Relaxed structures: Fm-3m YSe(100) on R-3m RbTmO2(10-11)

8 cells of YSe(100) on 6 of RbTmO2(10-11), with [01-1] along [2-31-1]; the film is strained by +2.2% and −1.0% in the plane and +0.1% along its normal. The learned potential PET-MAD placed the film on the substrate, for up to three pairs of terminations. DFT then relaxed up to 6 Å on each side of the interface, with the rest of the substrate held and the rest of the film rigid, and the same atoms of each slab alone.

The interface (84 O, 42 Rb, 40 Se, 42 Tm and 40 Y atoms), relaxed in r2SCAN+rVV10:
248
Lattice="-5.1049 -6.5347 0 10.2098 -13.0693 0 0 0 50.4" pbc="T T F"
Rb 5.107 -15.117 7.153
Rb -3.401 -8.583 7.153
Rb 3.405 -8.583 7.153
O 3.464 -13.813 8.79
O 6.747 -13.847 8.821
O -1.761 -7.312 8.821
O 1.762 -7.278 8.79
O 5.046 -7.312 8.821
O 0.06 -0.744 8.79
Tm 1.698 -12.836 9.692
Tm 8.505 -12.836 9.692
Tm -0.004 -6.301 9.692
Tm 5.108 -12.733 9.768
Tm -3.4 -6.198 9.768
Tm 3.406 -6.198 9.768
O 5.078 -17.954 10.469
O 0.027 -11.437 10.483
O 3.376 -11.419 10.469
O 6.833 -11.437 10.483
O -1.675 -4.902 10.483
O 1.674 -4.885 10.469
Rb 3.396 -15.796 10.821
Rb 1.694 -9.261 10.821
Rb -0.008 -2.727 10.821
Rb 6.812 -15.785 10.877
Rb -1.696 -9.25 10.877
Rb 5.111 -9.25 10.877
O 1.705 -13.554 11.776
O 8.511 -13.554 11.776
O 5.102 -13.53 11.806
O -3.406 -6.995 11.806
O 0.003 -7.02 11.776
O 3.401 -6.995 11.806
Tm 5.096 -18.744 12.612
Tm 0.008 -12.212 12.617
Tm 3.394 -12.21 12.612
Tm 6.815 -12.212 12.617
Tm -1.694 -5.678 12.617
Tm 1.693 -5.675 12.612
O 5.104 -10.95 13.425
O 1.701 -10.948 13.434
O 8.508 -10.948 13.434
O -3.404 -4.415 13.425
O 0 -4.413 13.434
O 3.402 -4.415 13.425
Rb 5.105 -15.285 14.119
Rb 0 -8.75 14.119
Rb 3.403 -8.75 14.119
Rb 6.806 -8.75 14.119
Rb -1.702 -2.216 14.119
Rb 1.702 -2.215 14.119
O 5.105 -19.589 14.773
O 0 -13.054 14.773
O 3.403 -13.054 14.773
O 6.807 -13.054 14.773
O -1.702 -6.519 14.773
O 1.702 -6.519 14.773
Tm 1.702 -11.796 15.576
Tm 5.105 -11.796 15.576
Tm 8.508 -11.796 15.576
Tm -3.403 -5.261 15.576
Tm 0 -5.261 15.576
Tm 3.403 -5.261 15.576
O 5.105 -17.072 16.378
O 0 -10.538 16.378
O 3.403 -10.538 16.378
O 6.806 -10.538 16.378
O -1.702 -4.003 16.378
O 1.702 -4.003 16.378
Rb 3.403 -14.842 17.033
Rb 6.806 -14.842 17.033
Rb -1.702 -8.307 17.033
Rb 1.702 -8.307 17.033
Rb 5.105 -8.307 17.033
Rb 0 -1.772 17.033
O 1.702 -12.611 17.687
O 5.105 -12.611 17.687
O 8.508 -12.611 17.687
O -3.403 -6.076 17.687
O 0 -6.076 17.687
O 3.403 -6.076 17.687
Tm 5.105 -17.887 18.49
Tm 0 -11.353 18.49
Tm 3.403 -11.353 18.49
Tm 6.806 -11.353 18.49
Tm -1.702 -4.818 18.49
Tm 1.702 -4.818 18.49
O 3.403 -16.629 19.292
O 6.806 -16.629 19.292
O -1.702 -10.095 19.292
O 1.702 -10.095 19.292
O 5.105 -10.095 19.292
O 0 -3.56 19.292
Rb 1.702 -14.399 19.946
Rb 5.105 -14.399 19.946
Rb 8.508 -14.399 19.946
Rb -3.403 -7.864 19.946
Rb 0 -7.864 19.946
Rb 3.403 -7.864 19.946
O 5.105 -18.703 20.601
O 0 -12.168 20.601
O 3.403 -12.168 20.601
O 6.807 -12.168 20.601
O -1.702 -5.633 20.601
O 1.702 -5.633 20.601
Tm 1.702 -10.91 21.403
Tm 5.105 -10.91 21.403
Tm 8.508 -10.91 21.403
Tm -3.403 -4.375 21.403
Tm 0 -4.375 21.403
Tm 3.403 -4.375 21.403
O 5.105 -16.186 22.206
O 0 -9.651 22.206
O 3.403 -9.651 22.206
O 6.806 -9.652 22.206
O -1.702 -3.117 22.206
O 1.702 -3.117 22.206
Rb 3.403 -13.955 22.86
Rb 6.806 -13.955 22.86
Rb -1.702 -7.421 22.86
Rb 1.702 -7.421 22.86
Rb 5.105 -7.421 22.86
Rb 0 -0.886 22.86
O 1.705 -11.71 23.509
O 5.123 -11.731 23.54
O 8.488 -11.707 23.509
O -3.403 -5.191 23.511
O -0.009 -5.19 23.514
O 3.411 -5.19 23.523
Tm 5.102 -17.01 24.295
Tm -0.023 -10.476 24.29
Tm 3.421 -10.48 24.273
Tm 6.809 -10.491 24.294
Tm -1.701 -3.969 24.281
Tm 1.7 -3.945 24.286
O 6.777 -15.767 25.141
O 1.721 -9.194 25.088
O 5.11 -9.225 25.139
O -0.015 -2.687 25.088
O 3.416 -15.745 25.161
O -1.693 -9.264 25.186
Rb 1.738 -13.496 25.715
Rb 8.54 -13.485 25.738
Rb -3.467 -6.972 25.863
Rb 0.048 -6.93 25.923
Rb 3.387 -6.932 26.075
Rb 5.042 -13.462 26.157
O 5.068 -17.803 26.342
O 0.049 -11.241 26.439
O 3.42 -11.242 26.374
O -1.71 -4.805 26.443
O 1.67 -4.732 26.35
O 6.83 -11.314 26.503
Tm 1.73 -10.001 27.029
Tm 6.852 -16.619 27.115
Tm -0.028 -3.344 27.131
Tm 3.37 -16.529 27.16
Tm -1.848 -10.171 27.201
Tm 5.136 -9.949 27.168
O 8.431 -15.332 27.697
O 6.821 -8.785 27.728
O 1.731 -2.348 27.87
O 3.374 -8.944 28.177
O 0.555 -8.548 28.173
O 5.182 -15.996 28.559
Rb 0.728 -13.053 28.724
Rb -1.791 -6.882 28.706
Rb 7.347 -13.213 28.773
Y 2.024 -8.138 29.64
Y 5.274 -16.249 30.641
Se 1.808 -10.967 31.247
Se -4.552 -6.066 31.241
Se 1.07 -5.35 31.249
Se 5.094 -13.45 31.329
Se 7.574 -10.222 31.26
Se -2.068 -2.797 31.314
Se -1.393 -8.514 31.44
Se 4.447 -7.709 31.437
Y -1.242 -11.348 31.494
Y 4.676 -10.593 31.692
Y 0.83 -2.43 31.667
Y 2.27 -13.907 31.758
Y -1.727 -5.627 31.804
Y 7.964 -13.05 31.862
Y 1.873 -11.01 34.239
Y -4.56 -6.162 34.246
Y 1.167 -5.225 34.235
Se 5.353 -16.32 34.282
Y 4.958 -13.414 34.266
Se -1.03 -11.422 34.332
Y 7.533 -10.137 34.25
Y -1.428 -8.556 34.302
Se 1.488 -8.128 34.324
Y 4.407 -7.772 34.316
Y -1.937 -2.819 34.261
Se 4.7 -10.587 34.429
Se 0.872 -2.425 34.431
Se 2.133 -13.848 34.454
Se 7.865 -13.022 34.513
Se -1.699 -5.682 34.475
Y 5.332 -16.308 37.23
Y 2.141 -13.858 37.23
Se 5.013 -13.449 37.23
Y 7.884 -13.041 37.23
Y -1.049 -11.407 37.23
Se 1.822 -10.999 37.23
Y 4.694 -10.59 37.23
Se 7.565 -10.182 37.23
Se -1.368 -8.548 37.23
Y 1.503 -8.14 37.23
Se 4.375 -7.731 37.23
Se -4.559 -6.098 37.23
Y -1.687 -5.689 37.23
Se 1.184 -5.281 37.23
Se -2.006 -2.83 37.23
Y 0.865 -2.422 37.23
Se 5.329 -16.307 40.02
Se 2.138 -13.856 40.02
Se 7.881 -13.04 40.02
Se -1.052 -11.406 40.02
Se 4.691 -10.589 40.02
Se 1.5 -8.139 40.02
Se -1.69 -5.688 40.02
Se 0.862 -2.421 40.02
Y 5.009 -13.449 40.16
Y 1.819 -10.999 40.16
Y 7.562 -10.182 40.16
Y -1.372 -8.548 40.16
Y 4.371 -7.732 40.16
Y -4.562 -6.098 40.16
Y 1.181 -5.281 40.16
Y -2.01 -2.831 40.16
Y 5.325 -16.306 42.739
Y 2.135 -13.855 42.739
Y 7.878 -13.038 42.739
Y -1.056 -11.405 42.739
Y 4.687 -10.588 42.739
Y 1.497 -8.137 42.739
Y -1.694 -5.687 42.739
Y 0.859 -2.42 42.739
Se 5.007 -13.447 43.126
Se 1.816 -10.996 43.126
Se 7.559 -10.18 43.126
Se -1.374 -8.546 43.126
Se 4.369 -7.729 43.126
Se -4.565 -6.095 43.126
Se 1.178 -5.279 43.126
Se -2.012 -2.828 43.126

The strained slab of Fm-3m YSe(100) alone (40 Se and 40 Y atoms), relaxed in r2SCAN+rVV10:
80
Lattice="-5.1049 -6.5347 0 10.2098 -13.0693 0 0 0 25.6" pbc="T T F"
Se 5.065 -13.428 6.846
Se 1.875 -10.978 6.846
Se 7.618 -10.161 6.846
Se -1.316 -8.527 6.846
Se 4.427 -7.711 6.846
Se -4.506 -6.077 6.846
Se 1.237 -5.26 6.846
Se -1.954 -2.81 6.846
Y 5.385 -16.287 7.29
Y 2.194 -13.837 7.29
Y 7.937 -13.02 7.29
Y -0.997 -11.386 7.29
Y 4.746 -10.57 7.29
Y 1.556 -8.119 7.29
Y -1.635 -5.669 7.29
Y 0.918 -2.401 7.29
Y 5.068 -13.429 9.823
Y 1.877 -10.979 9.823
Y 7.62 -10.162 9.823
Y -1.313 -8.528 9.823
Y 4.43 -7.712 9.823
Y -4.504 -6.078 9.823
Y 1.239 -5.261 9.823
Y -1.952 -2.811 9.823
Se 5.387 -16.288 10.016
Se 2.196 -13.838 10.016
Se 7.939 -13.021 10.016
Se -0.994 -11.387 10.016
Se 4.749 -10.57 10.016
Se 1.558 -8.12 10.016
Se -1.633 -5.669 10.016
Se 0.92 -2.402 10.016
Y 5.389 -16.288 12.804
Y 2.199 -13.837 12.804
Se 5.07 -13.429 12.804
Y 7.942 -13.021 12.804
Y -0.992 -11.387 12.804
Se 1.88 -10.978 12.804
Y 4.751 -10.57 12.804
Se 7.623 -10.162 12.804
Se -1.311 -8.528 12.804
Y 1.561 -8.12 12.804
Se 4.432 -7.711 12.804
Se -4.501 -6.077 12.804
Y -1.63 -5.669 12.804
Se 1.242 -5.261 12.804
Se -1.949 -2.81 12.804
Y 0.923 -2.402 12.804
Se 5.386 -16.287 15.595
Se 2.196 -13.836 15.595
Se 7.939 -13.019 15.595
Se -0.995 -11.386 15.595
Se 4.748 -10.569 15.595
Se 1.558 -8.118 15.595
Se -1.633 -5.668 15.595
Se 0.92 -2.401 15.595
Y 5.067 -13.429 15.735
Y 1.876 -10.979 15.735
Y 7.619 -10.162 15.735
Y -1.314 -8.528 15.735
Y 4.429 -7.711 15.735
Y -4.505 -6.078 15.735
Y 1.238 -5.261 15.735
Y -1.952 -2.81 15.735
Y 5.383 -16.285 18.313
Y 2.192 -13.835 18.313
Y 7.935 -13.018 18.313
Y -0.998 -11.384 18.313
Y 4.745 -10.568 18.313
Y 1.554 -8.117 18.313
Y -1.636 -5.667 18.313
Y 0.916 -2.399 18.313
Se 5.064 -13.427 18.701
Se 1.874 -10.976 18.701
Se 7.617 -10.159 18.701
Se -1.317 -8.526 18.701
Se 4.426 -7.709 18.701
Se -4.507 -6.075 18.701
Se 1.236 -5.258 18.701
Se -1.955 -2.808 18.701
